Relaxed surfaces of NaScHfSe4 (P21/m)

Miller indices refer to the conventional cell with roughly a = 6.6 Å, b = 7.7 Å, c = 7.6 Å, beta = 107.0°. A slab's termination, or an adsorbate's site, needn't be the most stable one. Unless it was free, the lattice is the bulk crystal's, which may come from another functional.

A (001) slab (4 Hf, 4 Na, 4 Sc and 16 Se atoms), relaxed in r2SCAN:
28
Lattice="6.645 0 0 0 7.6583 0 0 0 29.4743" pbc="T T F"
Na 2.185 5.744 7.906
Se 1.125 0.033 9.57
Se 4.398 1.915 9.586
Se 1.125 3.796 9.57
Se 4.426 5.744 9.571
Hf 3.314 0.021 11.116
Sc 6.615 1.915 11.11
Hf 3.314 3.808 11.116
Sc 0.029 5.744 11.078
Se 5.515 3.846 12.636
Se 2.238 5.744 12.637
Se 5.515 7.642 12.636
Se 2.216 1.915 12.651
Na 4.455 1.915 14.698
Na 0.001 5.744 14.777
Se 5.587 0.017 16.838
Se 2.219 1.915 16.838
Se 5.587 3.812 16.838
Se 2.241 5.744 16.823
Sc 4.427 1.915 18.396
Hf 1.143 3.851 18.358
Sc 4.487 5.744 18.364
Hf 1.143 7.637 18.358
Se 0.031 1.915 19.904
Se 3.332 3.862 19.904
Se 0.058 5.744 19.888
Se 3.332 7.625 19.904
Na 2.271 1.915 21.568

A (001) slab (4 Hf, 4 Na, 4 Sc and 16 Se atoms), relaxed in r2SCAN with the first 10 atoms held:
28
Lattice="6.645 0 0 0 7.6583 0 0 0 27.48" pbc="T T F"
Sc 0.002 5.744 11.118
Hf 3.322 0 11.168
Sc 6.643 1.915 11.217
Hf 3.322 3.829 11.168
Se 2.245 1.915 12.71
Se 5.513 3.85 12.705
Se 2.224 5.744 12.684
Se 5.513 7.637 12.705
Na 4.456 1.915 14.77
Na 0 5.744 14.835
Na 6.567 1.915 7.853
Na 2.238 5.744 7.94
Se 1.121 0.026 9.565
Se 4.391 1.915 9.597
Se 1.121 3.803 9.565
Se 4.438 5.744 9.578
Se 5.59 0.018 16.724
Se 2.22 1.915 16.714
Se 5.59 3.811 16.724
Se 2.229 5.744 16.701
Hf 1.165 0 18.321
Sc 4.442 1.915 18.347
Hf 1.165 3.829 18.321
Sc 4.447 5.744 18.282
Se 0.069 1.915 19.794
Se 3.32 3.843 19.796
Se 0.048 5.744 19.777
Se 3.32 7.644 19.796

A (12-2) slab (8 Hf, 8 Na, 8 Sc and 32 Se atoms), relaxed in r2SCAN:
56
Lattice="10.7838 0 0 -2.648 13.0031 0 0 0 23.7445" pbc="T T F"
Na 6.889 1.088 7.65
Se 2.872 6.121 7.718
Se 3.85 1.047 7.826
Se 0.78 2.967 7.833
Se 6.84 12.613 7.773
Se 5.902 4.125 7.91
Se 7.991 7.524 7.868
Se 4.856 9.37 7.856
Se -0.886 10.73 7.921
Sc 5.4 6.826 8.106
Sc 1.212 0.401 8.157
Hf 3.208 3.62 8.273
Na -0.074 5.778 8.292
Hf 7.268 10.077 8.275
Na 2.895 8.368 9.909
Sc 4.088 0.821 10.513
Se 6.689 1.475 10.519
Hf 6.167 4.096 10.541
Se 8.728 4.707 10.506
Se -0.043 7.983 10.465
Hf -0.59 10.593 10.508
Se 1.989 11.203 10.49
Sc 8.12 7.328 10.584
Se 1.442 0.208 10.745
Se 5.494 6.681 10.719
Se 3.493 3.504 10.796
Se 7.525 10.004 10.809
Na 6.592 12.919 10.772
Se 0.704 5.215 12.936
Se 4.736 11.714 12.949
Se 9.436 2.007 13
Na 1.637 2.299 12.973
Se 2.735 8.537 13.025
Se 4.189 0.74 13.226
Sc 6.789 1.394 13.231
Hf 8.819 4.625 13.237
Sc 0.11 7.89 13.16
Se -0.499 10.511 13.238
Hf 2.063 11.122 13.203
Se 6.24 4.016 13.255
Se 8.273 7.235 13.28
Na 5.335 6.851 13.835
Hf 0.961 5.141 15.469
Na 8.304 9.44 15.453
Hf 5.021 11.598 15.471
Sc 9.665 1.814 15.587
Sc 2.829 8.392 15.639
Se 9.116 4.488 15.823
Se 2.327 11.094 15.835
Se 7.028 1.168 15.919
Se 3.374 5.849 15.889
Se 0.238 7.694 15.876
Se 7.45 12.252 15.911
Se 1.39 2.606 15.972
Se 5.358 9.097 16.027
Na 3.989 1.127 16.094
